Relaxed surfaces of Cs2Dy2SeS3 (R-3m)

Miller indices refer to the conventional cell with roughly a = 8.2 Å, c = 24.2 Å. A slab's termination, or an adsorbate's site, needn't be the most stable one. Unless it was free, the lattice is the bulk crystal's, which may come from another functional.

A (01-12) slab (8 Cs, 8 Dy, 12 S and 4 Se atoms), relaxed in r2SCAN+rVV10 with the first 16 atoms held:
32
Lattice="8.1775 0 0 0 9.3822 0 0 0 26.13" pbc="T T F"
S 4.089 4.761 11.257
Se 0 4.863 11.31
Dy 2.044 2.909 11.538
Dy 6.133 2.909 11.538
Cs 2.044 7.6 11.538
Cs 6.133 7.6 11.538
Se 4.089 0.955 11.766
S 0 1.058 11.82
S 2.049 2.983 14.31
S 6.129 2.983 14.31
Dy 0 1.127 14.598
Dy 4.089 1.127 14.598
Cs 0 5.818 14.598
Cs 4.089 5.818 14.598
S 2.049 8.654 14.887
S 6.129 8.654 14.887
Cs 4.089 0.1 8.075
S 2.049 6.535 8.222
S 6.129 6.535 8.222
Cs 0 0.113 8.272
Dy 0 4.823 8.601
S 2.038 2.915 8.744
S 6.139 2.915 8.744
Dy 4.089 4.807 8.668
S 0 1.125 17.364
Se 4.089 1.225 17.519
Dy 2.048 8.617 17.482
Dy 6.129 8.617 17.482
S 4.089 6.89 17.842
Cs 2.026 3.952 18.031
Cs 6.151 3.952 18.031
Se 0 6.819 18.101

A (10-14) slab (12 Cs, 12 Dy, 18 S and 6 Se atoms), relaxed in r2SCAN+rVV10:
48
Lattice="8.1775 0 0 0 12.4457 0 0 0 30.2204" pbc="T T F"
Cs 1.744 9.23 8.058
Dy 6.339 3.875 8.577
S 6.205 6.347 8.703
S 1.995 6.243 8.755
Se 4.145 3.261 9.848
S 8.11 3.383 10.246
Dy 4.008 6.2 10.42
Dy 0.101 6.234 10.579
Cs 4.096 12.332 10.636
Se 4.083 9.03 10.743
Cs 8.152 12.292 10.66
S 0.026 8.966 10.971
S 2.107 6.146 12.446
S 6.099 6.183 12.399
Cs 2.128 2.707 12.767
Dy 2.074 8.887 12.797
Dy 6.121 8.856 12.761
Cs 6.033 2.758 12.854
S 2.046 11.656 13.227
S 6.134 11.657 13.231
S 4.094 8.875 14.657
Se 0.009 8.79 14.774
Cs 4.119 5.373 15.11
Cs 8.168 5.373 15.11
Dy 4.098 11.596 15.11
Dy 8.173 11.596 15.11
Se 0.009 1.956 15.446
S 4.094 1.871 15.563
S 2.046 11.536 16.994
S 6.134 11.535 16.99
Dy 2.074 1.859 17.423
Cs 6.033 7.988 17.366
Dy 6.121 1.89 17.46
Cs 2.128 8.039 17.453
S 2.107 4.6 17.774
S 6.099 4.563 17.822
S 0.026 1.78 19.249
Se 4.083 1.716 19.478
Dy 0.101 4.512 19.642
Cs 4.096 10.86 19.584
Cs 8.152 10.9 19.56
Dy 4.008 4.546 19.8
S 8.11 7.363 19.975
Se 4.145 7.485 20.372
S 6.205 4.399 21.517
S 1.995 4.503 21.465
Dy 6.339 6.871 21.643
Cs 1.744 1.516 22.163

A (0001) slab (8 Cs, 8 Dy, 12 S and 4 Se atoms), relaxed in r2SCAN+rVV10 with the first 12 atoms held:
32
Lattice="8.1775 0 0 -4.0887 7.0819 0 0 0 32.5954" pbc="T T F"
S -2.04 3.544 13.702
S 2.04 3.544 13.702
S 0 7.077 13.702
Se 0 0 13.818
Cs 2.044 1.18 16.298
Cs 6.133 1.18 16.298
Cs 0 4.721 16.298
Cs 4.089 4.721 16.298
Se 4.089 2.361 18.778
S 0 2.366 18.893
S -2.04 5.899 18.893
S 2.04 5.899 18.893
Cs 2.145 3.37 8.52
Cs 6.033 3.37 8.52
Se 0 4.747 10.592
S 2.04 1.182 10.825
S 6.138 1.182 10.825
S 4.089 4.7 10.784
Dy 0 2.358 12.247
Dy -2.044 5.916 12.223
Dy 2.044 5.916 12.223
Dy 4.089 2.337 12.28
Dy 4.089 7.057 20.329
Dy -2.028 3.57 20.356
Dy 2.028 3.57 20.356
Dy 0 7.043 20.366
S 2.056 1.183 21.777
S 6.121 1.183 21.777
S 4.089 4.729 21.767
Se 0 4.713 22.043
Cs 4.089 2.429 23.983
Cs 0 2.017 24.076

A (01-15) slab (12 Cs, 12 Dy, 18 S and 6 Se atoms), relaxed in r2SCAN+rVV10 with the first 16 atoms held:
48
Lattice="8.1775 0 0 4.0887 14.3195 0 0 0 27.5655" pbc="T T F"
S 6.138 7.73 12.2
S 10.217 7.73 12.2
Cs 2.044 2.371 12.732
Cs 6.133 2.371 12.732
Dy 4.089 9.531 12.732
Dy 8.177 9.531 12.732
S 6.138 11.331 13.264
S 10.217 11.331 13.264
Se 4.089 4.748 14.108
S 8.177 4.818 14.2
Dy 2.044 6.612 14.737
Dy 6.133 6.612 14.737
Cs 4.089 13.772 14.737
Cs 8.177 13.772 14.737
S 4.089 8.406 15.273
Se 8.177 8.476 15.366
Cs 6.046 10.513 7.4
Cs 10.309 10.513 7.4
S 6.127 13.636 8.268
S 10.228 13.636 8.268
Dy 4.089 1.021 9.028
Dy 8.177 1.07 8.953
S 2.052 2.797 9.28
S 6.125 2.797 9.28
Se 8.177 10.53 10.016
S 4.089 10.665 10.147
Cs 4.089 5.501 10.5
Cs 8.177 5.442 10.634
Dy 6.135 12.418 10.763
Dy 10.219 12.418 10.763
S 8.177 14.181 11.381
Se 4.089 14.265 11.435
S 2.07 1.92 16.089
S 6.108 1.92 16.089
Dy 8.177 3.678 16.664
Dy 4.089 3.732 16.804
Cs 6.159 10.86 16.8
Cs 10.196 10.86 16.8
S 2.018 5.48 17.282
S 6.16 5.48 17.282
S 8.177 13.367 18.096
Se 4.089 13.191 18.353
Dy 2.074 0.813 18.474
Dy 6.103 0.813 18.474
Cs 4.089 7.629 18.579
S 8.177 2.461 19.111
Se 4.089 2.595 19.405
Cs 8.177 5.461 20.133
